Relaxed surfaces of In2Ti7B12 (P-6m2)

Miller indices refer to the conventional cell with roughly a = 3.0 Å, c = 53.8 Å. A slab's termination, or an adsorbate's site, needn't be the most stable one. Unless it was free, the lattice is the bulk crystal's, which may come from another functional.

A (10-16) slab (120 B, 20 In and 70 Ti atoms), relaxed in r2SCAN with the first 132 atoms held:
210
Lattice="3.0402 0 0 0 56.4342 0 0 0 31.0776" pbc="T T F"
B 1.52 18.022 11.627
B 0 46.114 11.59
B 1.52 49.454 11.65
Ti 1.52 6.219 11.842
Ti 0 34.32 11.808
In 0 22.063 11.891
Ti 0 16.218 12.015
Ti 1.52 44.319 11.981
B 1.52 1.074 12.17
B 0 4.425 12.233
B 1.52 32.525 12.199
B 0 11.09 12.348
B 1.52 39.203 12.317
B 1.52 14.422 12.405
B 0 42.534 12.375
B 0 49.219 12.495
Ti 0 55.804 12.587
Ti 1.52 9.301 12.74
Ti 0 37.418 12.711
In 0 25.023 12.754
In 1.52 53.24 12.754
Ti 0 19.24 12.896
Ti 1.52 47.417 12.884
B 0 32.27 13.039
B 1.52 4.178 13.075
B 0 7.512 13.133
B 1.52 35.624 13.102
B 0 14.178 13.248
B 1.52 42.289 13.217
B 1.52 17.522 13.309
B 0 45.621 13.275
Ti 0 2.384 13.466
Ti 1.52 30.561 13.454
Ti 1.52 12.383 13.639
In 0 27.984 13.617
Ti 0 40.5 13.61
Ti 1.52 50.432 13.763
B 1.52 0.592 13.858
B 0 35.377 13.945
B 1.52 7.266 13.976
B 0 10.598 14.033
B 1.52 38.712 14.003
B 1.52 45.377 14.118
B 0 17.285 14.154
B 0 48.717 14.178
Ti 1.52 33.583 14.336
Ti 0 5.482 14.369
In 1.52 21.326 14.418
Ti 1.52 15.481 14.542
Ti 0 43.582 14.509
B 0 0.337 14.697
B 0 31.788 14.726
B 1.52 3.688 14.761
B 0 38.466 14.845
B 1.52 10.352 14.875
B 0 13.685 14.933
B 1.52 41.797 14.902
B 1.52 48.482 15.023
Ti 1.52 55.067 15.115
Ti 1.52 36.681 15.239
Ti 0 8.564 15.268
In 1.52 24.286 15.282
In 0 52.503 15.282
Ti 1.52 18.503 15.424
Ti 0 46.68 15.412
B 0 3.441 15.603
B 1.52 31.533 15.566
B 0 34.887 15.63
B 1.52 6.775 15.661
B 0 41.552 15.745
B 1.52 13.441 15.776
B 0 16.785 15.837
B 1.52 44.884 15.802
Ti 1.52 1.647 15.994
Ti 0 29.824 15.982
In 1.52 27.247 16.145
Ti 1.52 39.763 16.138
Ti 0 11.645 16.167
Ti 0 49.695 16.291
B 0 56.289 16.385
B 0 6.529 16.503
B 1.52 34.64 16.472
B 0 37.975 16.53
B 1.52 9.861 16.56
B 0 44.64 16.645
B 1.52 16.548 16.682
B 1.52 47.98 16.705
Ti 1.52 4.745 16.897
In 0 20.589 16.946
Ti 0 32.846 16.863
Ti 1.52 42.845 17.036
Ti 0 14.744 17.07
B 1.52 56.034 17.225
B 0 2.951 17.288
B 1.52 31.051 17.254
B 0 9.615 17.403
B 1.52 37.729 17.373
B 0 41.06 17.43
B 1.52 12.948 17.461
B 0 47.745 17.551
Ti 0 54.33 17.642
Ti 1.52 7.827 17.796
In 0 23.549 17.809
Ti 0 35.944 17.767
In 1.52 51.766 17.809
Ti 1.52 45.943 17.939
Ti 0 17.766 17.951
B 1.52 2.704 18.13
B 0 30.796 18.094
B 0 6.038 18.188
B 1.52 34.15 18.158
B 0 12.704 18.304
B 1.52 40.815 18.273
B 0 44.147 18.33
B 1.52 16.048 18.364
Ti 0 0.91 18.522
Ti 1.52 29.087 18.51
Ti 1.52 10.908 18.694
In 0 26.509 18.672
Ti 0 39.026 18.665
Ti 1.52 48.958 18.819
B 1.52 55.552 18.913
B 1.52 5.792 19.031
B 0 33.903 19
B 0 9.124 19.088
B 1.52 37.238 19.058
B 0 15.811 19.21
B 1.52 43.903 19.173
B 0 47.243 19.233
Ti 0 4.008 19.425
Ti 1.52 32.109 19.391
In 1.52 19.852 19.474
B 1.52 15.738 7.617
Ti 1.52 10.632 7.834
B 0 9.029 8.15
B 0 15.552 8.108
B 1.52 18.931 8.549
B 0 46.952 8.483
Ti 1.52 13.76 8.663
Ti 0 41.848 8.701
B 1.52 8.651 8.84
B 0 12 8.97
B 1.52 40.244 9.019
B 1.52 46.762 8.976
B 0 18.847 9.065
Ti 0 6.895 9.371
B 0 50.126 9.414
Ti 1.52 16.928 9.506
Ti 0 44.978 9.533
B 0 39.869 9.712
B 1.52 5.248 9.761
B 1.52 11.768 9.821
B 1.52 43.217 9.836
B 0 15.117 9.861
B 1.52 50.044 9.935
Ti 1.52 38.117 10.243
Ti 0 10.016 10.259
Ti 0 48.131 10.373
B 0 4.858 10.455
Ti 1.52 20.012 10.468
B 1.52 8.208 10.591
B 0 36.471 10.625
B 1.52 14.887 10.709
B 0 42.987 10.686
B 1.52 46.332 10.733
B 0 18.278 10.78
Ti 1.52 3.094 11.013
Ti 0 13.085 11.112
Ti 1.52 41.232 11.126
B 1.52 36.07 11.314
Ti 0 51.191 11.331
B 0 1.419 11.418
B 0 7.977 11.439
B 1.52 11.323 11.523
B 0 39.424 11.465
Ti 1.52 14.061 19.446
Ti 0 42.149 19.487
B 1.52 8.935 19.647
B 0 30.331 19.796
B 0 36.895 19.828
B 0 55.295 19.77
B 1.52 2.248 19.929
B 1.52 40.356 20.031
B 1.52 46.993 20.09
Ti 1.52 35.242 20.224
Ti 1.52 53.581 20.151
Ti 0 45.256 20.317
Ti 1.52 17.084 20.399
In 0 51.03 20.388
In 1.52 22.737 20.465
B 0 40.192 20.534
B 0 1.848 20.616
B 1.52 30.069 20.643
B 0 33.46 20.785
Ti 1.52 0.197 21.002
Ti 0 28.335 21.018
Ti 0 48.24 21.294
In 1.52 25.74 21.368
B 1.52 33.069 21.478
B 0 54.835 21.501
Ti 0 31.418 21.869
In 0 18.992 22.177
B 1.52 54.416 22.217
B 1.52 29.614 22.37
Ti 0 52.931 22.71
In 1.52 50.249 22.979
B 0 29.208 23.08
In 0 22.096 23.186
Ti 1.52 27.722 23.588
In 0 25.111 24.093

A (10-17) slab (120 B, 20 In and 70 Ti atoms), relaxed in r2SCAN with the first 141 atoms held:
210
Lattice="3.0402 0 0 1.5201 57.2271 0 0 0 31.6369" pbc="T T F"
B 3.04 7.004 11.717
Ti 3.04 50.702 11.75
B 1.52 32.034 11.889
B 3.04 45.637 11.881
Ti 3.04 18.731 11.998
B 1.52 0.059 12.136
B 3.04 13.659 12.127
In 3.04 24.515 12.112
B 1.52 48.971 12.088
Ti 1.52 43.826 12.192
B 1.52 16.996 12.335
B 1.52 38.7 12.302
Ti 1.52 11.848 12.438
B 1.52 6.722 12.548
B 3.04 42.026 12.507
Ti 3.04 36.9 12.617
B 3.04 31.742 12.716
B 3.04 10.047 12.752
Ti 3.04 4.922 12.863
B 1.52 35.091 12.928
B 3.04 48.698 12.922
B 1.52 56.994 12.963
In 3.04 27.434 13.105
Ti 1.52 30.016 13.056
B 1.52 3.112 13.174
B 3.04 16.723 13.169
Ti 1.52 46.881 13.231
B 1.52 41.743 13.338
Ti 3.04 55.273 13.305
In 1.52 52.705 13.358
Ti 1.52 14.903 13.477
B 3.04 45.07 13.542
B 1.52 9.765 13.583
In 1.52 20.748 13.612
Ti 3.04 39.939 13.651
B 3.04 13.092 13.788
B 3.04 34.806 13.759
Ti 3.04 7.961 13.897
B 3.04 2.828 14.005
B 1.52 38.135 13.964
Ti 1.52 32.997 14.07
B 1.52 6.156 14.21
Ti 1.52 49.854 14.243
Ti 1.52 1.019 14.316
B 3.04 31.186 14.381
B 1.52 44.789 14.374
Ti 1.52 17.883 14.491
B 1.52 12.811 14.62
In 1.52 23.667 14.605
B 3.04 48.123 14.581
B 1.52 56.438 14.628
Ti 3.04 42.978 14.685
B 3.04 16.148 14.828
B 3.04 37.852 14.795
Ti 3.04 11 14.93
B 3.04 5.874 15.041
B 1.52 41.178 14.999
Ti 1.52 36.052 15.11
B 1.52 9.199 15.245
B 1.52 30.894 15.209
Ti 1.52 4.074 15.355
B 3.04 34.243 15.421
B 1.52 47.85 15.415
Ti 3.04 29.168 15.549
B 3.04 56.146 15.456
In 1.52 26.586 15.598
B 3.04 2.264 15.667
B 1.52 15.875 15.662
Ti 3.04 46.033 15.724
B 3.04 40.895 15.83
Ti 1.52 54.425 15.798
In 3.04 51.857 15.851
Ti 3.04 14.055 15.97
B 1.52 44.222 16.035
B 3.04 8.917 16.076
In 3.04 19.9 16.104
Ti 1.52 39.091 16.143
B 1.52 12.244 16.281
B 1.52 33.958 16.251
Ti 1.52 7.113 16.389
B 1.52 1.98 16.497
B 3.04 37.287 16.457
Ti 3.04 32.149 16.563
B 3.04 5.309 16.703
Ti 3.04 49.006 16.735
Ti 3.04 0.171 16.809
B 1.52 30.338 16.874
B 3.04 43.941 16.866
Ti 3.04 17.035 16.984
B 3.04 11.963 17.112
In 3.04 22.819 17.097
B 1.52 47.275 17.073
B 3.04 55.59 17.121
Ti 1.52 42.13 17.177
B 1.52 15.3 17.321
B 1.52 37.004 17.288
Ti 1.52 10.152 17.423
B 1.52 5.026 17.533
B 3.04 40.33 17.492
Ti 3.04 35.204 17.602
B 3.04 8.351 17.738
B 3.04 30.046 17.702
Ti 3.04 3.226 17.848
B 1.52 33.395 17.914
B 3.04 47.002 17.908
B 1.52 55.298 17.949
Ti 1.52 28.32 18.042
In 3.04 25.738 18.09
B 1.52 1.417 18.16
B 3.04 15.027 18.155
Ti 1.52 45.185 18.216
B 1.52 40.047 18.323
In 1.52 51.009 18.344
Ti 3.04 53.577 18.29
Ti 1.52 13.207 18.462
B 3.04 43.374 18.527
B 1.52 8.069 18.569
In 1.52 19.052 18.597
Ti 3.04 38.243 18.636
B 3.04 33.11 18.744
B 3.04 11.396 18.773
Ti 3.04 6.265 18.882
B 1.52 36.439 18.949
B 3.04 1.132 18.99
Ti 1.52 31.301 19.056
B 1.52 4.461 19.195
Ti 1.52 48.158 19.228
Ti 3.04 56.55 19.302
B 3.04 29.49 19.367
B 1.52 43.093 19.359
Ti 1.52 16.187 19.476
B 1.52 11.115 19.605
In 1.52 21.971 19.59
B 3.04 46.427 19.566
B 1.52 54.742 19.614
Ti 3.04 41.282 19.67
B 3.04 36.156 19.78
Ti 3.04 9.304 19.916
B 3.04 4.178 20.026
B 1.52 39.482 19.985
Ti 1.52 34.356 20.095
B 1.52 18.514 7.633
B 3.04 18.358 8.11
Ti 1.52 16.462 8.56
B 3.04 46.603 8.803
B 3.04 14.815 8.89
B 1.52 46.371 9.27
B 1.52 14.426 9.553
Ti 1.52 19.555 9.555
B 3.04 17.801 9.832
Ti 3.04 44.529 9.759
B 3.04 49.685 9.837
Ti 3.04 12.642 10.001
B 1.52 42.903 10.089
B 1.52 10.987 10.322
B 1.52 49.588 10.37
B 1.52 17.531 10.676
In 3.04 21.741 10.814
B 3.04 42.51 10.768
Ti 3.04 47.692 10.756
B 3.04 10.563 11.001
Ti 3.04 15.736 11.027
B 1.52 45.871 11.016
Ti 1.52 40.735 11.222
B 1.52 13.911 11.282
Ti 1.52 8.745 11.455
B 3.04 39.095 11.565
B 1.52 29.188 20.18
Ti 1.52 2.377 20.296
B 1.52 7.535 20.34
B 3.04 32.569 20.414
B 1.52 46.137 20.413
B 3.04 54.441 20.428
Ti 3.04 27.461 20.588
Ti 3.04 44.389 20.561
B 3.04 0.59 20.653
In 1.52 24.825 20.691
B 3.04 39.112 20.727
Ti 1.52 52.722 20.84
In 3.04 50.15 20.878
B 3.04 7.103 21.009
Ti 1.52 37.433 21.064
In 3.04 18.082 21.248
Ti 1.52 5.437 21.316
B 1.52 32.294 21.253
B 1.52 0.32 21.49
Ti 3.04 30.457 21.506
B 3.04 35.641 21.54
Ti 3.04 47.336 21.666
B 3.04 3.648 21.772
Ti 1.52 55.707 21.753
B 1.52 28.68 21.873
B 3.04 53.935 22.125
B 1.52 35.217 22.217
In 3.04 21.118 22.276
B 1.52 3.224 22.44
Ti 3.04 33.556 22.532
B 3.04 28.394 22.726
Ti 3.04 1.573 22.766
Ti 1.52 26.676 22.973
B 1.52 31.764 22.979
B 1.52 53.649 22.975
Ti 3.04 51.936 23.236
B 3.04 57.018 23.221
In 3.04 24.098 23.391
In 1.52 49.294 23.441
B 3.04 31.357 23.654
Ti 1.52 29.732 23.905
B 1.52 56.614 23.895
Ti 3.04 54.989 24.153
